Relaxed structures from a DFT study of the fcc Ir(111) / 6.9 H atoms per nm² / fcc Ir(111) junction

They can include metastable forms and reference structures, such as a clean host or a free molecule. Learned potentials proposed many of the starting structures, and made any amorphous part.

One of the parted halves (H2Ir36), relaxed in r2SCAN with the first 18 atoms held:
38
Lattice="8.1564 0 0 -4.0782 7.0637 0 0 0 33" pbc="T T F"
Ir -1.357 2.353 24.258
Ir 1.362 2.353 24.258
Ir 4.081 2.353 24.258
Ir -2.716 4.707 24.258
Ir 0.003 4.707 24.258
Ir 2.722 4.707 24.258
Ir -4.075 7.062 24.258
Ir -1.357 7.062 24.258
Ir 1.362 7.062 24.258
Ir 0.003 1.568 26.478
Ir 2.722 1.568 26.478
Ir 5.44 1.568 26.478
Ir -1.357 3.922 26.478
Ir 1.362 3.922 26.478
Ir 4.081 3.922 26.478
Ir -2.716 6.277 26.478
Ir 0.003 6.277 26.478
Ir 2.722 6.277 26.478
H -1.353 2.355 18.896
H 2.725 4.709 18.87
Ir 0.047 1.545 19.876
Ir 5.406 1.548 19.878
Ir 2.725 1.56 19.902
Ir 1.344 3.912 19.873
Ir 4.108 3.91 19.874
Ir -1.355 3.972 19.876
Ir -2.703 6.284 19.902
Ir -0.002 6.284 19.902
Ir 2.725 6.306 19.874
Ir 1.361 0.787 22.081
Ir 4.089 0.787 22.08
Ir 6.803 0.783 22.074
Ir 0.007 3.14 22.072
Ir 2.725 3.144 22.073
Ir 5.442 3.14 22.074
Ir -1.354 5.489 22.081
Ir 1.37 5.491 22.073
Ir 4.08 5.491 22.074
